Relaxed point defects in Bi2WO6 (Pca21)

Each is one defect in a periodic cell, named by the atoms that it adds and removes. Nearby atoms may have rearranged, and its site needn't be the most stable one. Unless it was free, the lattice is the bulk crystal's, which may come from another functional.

Pb in place of one Bi atom (Bi31O96PbW16, charge -1), relaxed in r2SCAN:
144
Lattice="0 0 -11.0021 10.9602 0 -5.501 0 -16.5738 0" pbc="T T T"
O 10.52 -10.638 -16.134
O 9.52 -8.278 -15.147
O 9.676 -0.006 -15.077
O 9.402 -12.746 -15.034
O 9.482 -4.5 -14.736
Bi 10.824 -9.564 -13.946
Bi 8.086 -7.02 -13.936
Bi 8.357 -1.27 -13.869
W 8.193 -12.428 -13.743
W 5.458 -4.147 -13.732
W 10.936 -4.145 -13.735
O 8.644 -10.643 -13.37
O 5.915 -5.929 -13.358
O 7.816 -14.205 -13.304
O 5.086 -2.379 -13.279
O 10.545 -2.371 -13.312
O 4.177 -8.279 -12.399
O 6.916 -8.299 -12.396
O 9.654 -8.282 -12.397
O 4.037 -16.567 -12.325
O 9.513 -16.559 -12.322
O 4.307 -12.751 -12.286
O 9.774 -12.75 -12.294
O 7.056 -3.819 -12.283
O 6.773 -0.007 -12.328
O 6.978 -12.093 -11.982
O 4.229 -4.494 -11.981
O 9.72 -4.479 -11.976
Bi 2.872 -9.562 -11.191
Bi 8.351 -9.568 -11.193
Bi 5.613 -7.017 -11.188
Bi 2.62 -15.297 -11.106
Bi 8.084 -15.304 -11.115
Bi 5.335 -1.273 -11.113
Bi 10.884 -1.234 -11.126
W 0.022 -12.424 -10.996
W 5.506 -12.423 -10.992
W 2.764 -4.145 -10.986
W 8.249 -4.145 -10.985
O 5.88 -14.199 -10.55
O 5.064 -10.629 -10.637
O 10.535 -10.647 -10.625
O 2.302 -5.929 -10.617
O 7.797 -5.931 -10.619
O 0.414 -14.19 -10.545
O 3.156 -2.376 -10.547
O 8.613 -2.374 -10.531
O 4.163 -16.558 -9.59
O 9.631 -16.559 -9.585
O 1.298 -8.298 -9.647
O 4.038 -8.278 -9.648
O 6.78 -8.298 -9.645
O 9.518 -8.287 -9.647
O 1.444 -0.001 -9.593
O 6.901 -0.012 -9.574
O 3.932 -12.71 -9.543
O 9.377 -12.718 -9.532
O 1.186 -3.82 -9.522
O 6.664 -3.837 -9.528
O 1.26 -12.033 -9.263
O 6.722 -12.078 -9.23
O 4 -4.507 -9.239
O 9.485 -4.49 -9.233
Bi 5.336 -9.562 -8.441
Bi 10.823 -9.565 -8.445
Bi 2.602 -7.016 -8.441
Bi 8.084 -7.023 -8.437
Bi 8.346 -1.275 -8.376
Bi 0.149 -15.317 -8.335
Bi 5.582 -15.327 -8.342
W 2.709 -12.421 -8.264
Bi 2.849 -1.237 -8.319
W 8.182 -12.421 -8.231
W 5.457 -4.157 -8.239
W 10.94 -4.142 -8.232
O 2.325 -14.199 -7.934
O 8.644 -10.639 -7.853
O 0.438 -5.925 -7.852
O 5.916 -5.936 -7.85
O 7.819 -14.202 -7.796
O 3.165 -10.632 -7.845
O 5.089 -2.388 -7.803
O 10.552 -2.367 -7.794
O 1.433 -8.295 -6.895
O 4.175 -8.278 -6.892
O 6.915 -8.298 -6.893
O 9.657 -8.282 -6.898
O 1.294 -0.044 -6.887
O 4.114 -0.021 -6.879
O 4.302 -12.762 -6.792
O 9.781 -12.756 -6.786
O 1.565 -3.802 -6.778
O 7.054 -3.818 -6.781
O 6.813 -0.001 -6.826
O 9.536 -0.003 -6.826
O 1.488 -12.141 -6.492
O 6.968 -12.089 -6.478
O 4.227 -4.488 -6.48
O 9.716 -4.48 -6.474
Bi 2.865 -9.571 -5.7
Bi 8.35 -9.564 -5.69
Bi 0.125 -7.019 -5.688
Bi 5.608 -7.017 -5.687
Bi 8.114 -15.298 -5.621
Pb 2.696 -15.159 -5.578
Bi 5.358 -1.279 -5.63
Bi 10.852 -1.268 -5.611
W 0.009 -12.441 -5.492
W 5.496 -12.43 -5.492
W 2.763 -4.144 -5.486
W 8.246 -4.148 -5.483
O 5.894 -14.208 -5.054
O 5.047 -10.646 -5.129
O 2.303 -5.92 -5.116
O 7.792 -5.927 -5.116
O 3.155 -2.363 -5.051
O 0.301 -14.208 -5.022
O 8.63 -2.371 -5.033
O 6.945 -16.565 -4.08
O 1.295 -8.292 -4.141
O 4.038 -8.282 -4.146
O 6.778 -8.295 -4.141
O 3.945 -12.738 -4.014
O 1.19 -3.809 -4.018
O 6.666 -3.821 -4.021
O 1.386 -0.058 -4.043
O 4.234 -0.06 -4.042
O 1.268 -12.101 -3.753
O 6.736 -12.086 -3.741
O 4.001 -4.485 -3.735
Bi 0.128 -15.315 -2.874
Bi 5.599 -15.317 -2.873
Bi 5.343 -9.561 -2.939
Bi 2.606 -7.021 -2.935
Bi 2.848 -1.275 -2.88
W 2.718 -12.428 -2.739
O 3.165 -10.642 -2.362
O 0.437 -5.922 -2.355
O 2.343 -14.205 -2.299
O 1.439 -8.296 -1.394
O 1.565 -3.807 -1.276
O 1.314 -0.003 -1.308
O 1.486 -12.087 -0.994
Bi 0.13 -7.016 -0.189

Pb in place of one Bi atom (Bi31O96PbW16, charge +1), loosely relaxed in r2SCAN:
144
Lattice="0 0 -11.0021 10.9602 0 -5.501 0 -16.5738 0" pbc="T T T"
O 10.564 -10.688 -16.065
O 9.529 -8.288 -15.138
O 9.617 -0.008 -15.094
O 9.439 -12.799 -14.986
O 9.486 -4.51 -14.76
Bi 10.849 -9.546 -13.921
Bi 8.091 -7.009 -13.939
Bi 8.279 -1.277 -13.897
W 8.227 -12.438 -13.713
W 10.925 -4.146 -13.745
O 5.899 -5.913 -13.368
O 7.793 -14.214 -13.296
O 8.724 -10.689 -13.298
O 10.48 -2.379 -13.309
O 5.072 -2.337 -13.338
O 4.041 -16.552 -12.383
O 4.177 -8.277 -12.389
O 6.923 -8.285 -12.391
O 9.666 -8.271 -12.391
O 9.482 -0.012 -12.356
O 6.762 -16.556 -12.348
O 4.303 -12.797 -12.258
O 7.022 -3.803 -12.28
O 9.834 -12.849 -12.222
O 6.959 -12.099 -11.979
O 9.686 -4.479 -11.983
O 4.22 -4.449 -11.993
Bi 2.589 -15.294 -11.17
Bi 2.866 -9.553 -11.181
Bi 8.351 -9.536 -11.173
Bi 5.602 -7.005 -11.187
Bi 10.74 -1.36 -11.168
Bi 5.35 -1.257 -11.164
Bi 8.085 -15.31 -11.132
W 0.045 -12.46 -10.961
W 5.507 -12.446 -10.973
W 2.755 -4.128 -10.998
W 8.219 -4.147 -10.99
O 0.401 -14.264 -10.57
O 5.026 -10.693 -10.571
O 10.536 -10.674 -10.631
O 2.31 -5.9 -10.619
O 7.772 -5.919 -10.615
O 8.595 -2.353 -10.555
O 3.129 -2.33 -10.579
O 5.902 -14.229 -10.541
O 4.17 -16.555 -9.609
O 9.632 -16.566 -9.607
O 1.311 -8.276 -9.642
O 4.051 -8.28 -9.639
O 6.786 -8.288 -9.643
O 9.536 -8.271 -9.635
O 1.425 -0.018 -9.626
O 6.902 -0.001 -9.598
O 9.515 -12.861 -9.488
O 3.945 -12.846 -9.46
O 1.183 -3.781 -9.517
O 6.661 -3.803 -9.516
O 6.824 -12.112 -9.266
O 9.477 -4.478 -9.251
O 1.285 -12.234 -9.178
O 3.991 -4.432 -9.239
Bi 2.839 -1.302 -8.463
Bi 0.07 -15.355 -8.413
Bi 5.584 -15.275 -8.42
Bi 5.363 -9.55 -8.429
Bi 10.853 -9.53 -8.408
Bi 2.625 -7.009 -8.43
Bi 8.091 -7.007 -8.434
Bi 8.315 -1.267 -8.395
W 2.753 -12.455 -8.169
W 8.259 -12.452 -8.24
W 5.45 -4.124 -8.229
W 10.927 -4.139 -8.241
O 3.176 -10.679 -7.899
O 8.71 -10.679 -7.878
O 0.437 -5.911 -7.852
O 5.897 -5.904 -7.861
O 7.823 -14.215 -7.783
O 10.535 -2.358 -7.806
O 5.091 -2.331 -7.781
O 2.405 -14.241 -7.555
O 9.513 -16.557 -6.858
O 3.993 -16.526 -6.855
O 1.453 -8.277 -6.887
O 4.184 -8.283 -6.897
O 6.929 -8.29 -6.893
O 9.67 -8.279 -6.886
O 1.22 -0.138 -6.926
O 6.757 -16.571 -6.848
O 9.804 -12.782 -6.752
O 4.358 -12.723 -6.76
O 1.537 -3.774 -6.772
O 7.035 -3.802 -6.777
O 7.015 -12.079 -6.485
O 1.513 -12.045 -6.457
O 9.699 -4.474 -6.492
O 4.209 -4.448 -6.489
Pb 2.477 -15.482 -5.671
Bi 8.36 -9.55 -5.677
Bi 2.874 -9.524 -5.656
Bi 0.136 -6.994 -5.684
Bi 5.622 -7.006 -5.686
Bi 10.802 -1.288 -5.662
Bi 5.319 -1.238 -5.661
Bi 8.071 -15.291 -5.647
W 0.073 -12.417 -5.457
W 5.556 -12.397 -5.477
W 2.747 -4.118 -5.49
W 8.236 -4.145 -5.493
O 5.08 -10.632 -5.095
O 2.304 -5.899 -5.12
O 7.78 -5.924 -5.127
O 0.688 -14.233 -5.046
O 5.943 -14.173 -5.017
O 8.627 -2.362 -5.048
O 3.139 -2.332 -5.049
O 4.03 -16.387 -4.171
O 6.846 -16.569 -4.09
O 1.324 -8.285 -4.149
O 4.049 -8.271 -4.136
O 6.795 -8.299 -4.147
O 1.377 -0.052 -4.12
O 3.94 -12.767 -4.011
O 1.182 -3.795 -4.019
O 6.67 -3.81 -4.025
O 1.273 -12.052 -3.709
O 6.796 -12.047 -3.727
O 3.996 -4.465 -3.75
Bi 0.092 -15.313 -2.883
Bi 5.602 -15.23 -2.889
Bi 5.358 -9.552 -2.925
Bi 2.618 -6.995 -2.933
Bi 2.849 -1.249 -2.888
W 2.733 -12.435 -2.724
W 5.45 -4.133 -2.747
O 0.433 -5.913 -2.362
O 2.318 -14.21 -2.296
O 3.197 -10.665 -2.328
O 1.439 -8.282 -1.396
O 1.294 -0.017 -1.384
O 1.55 -3.791 -1.28
O 1.515 -12.116 -0.939
Bi 0.137 -7 -0.178
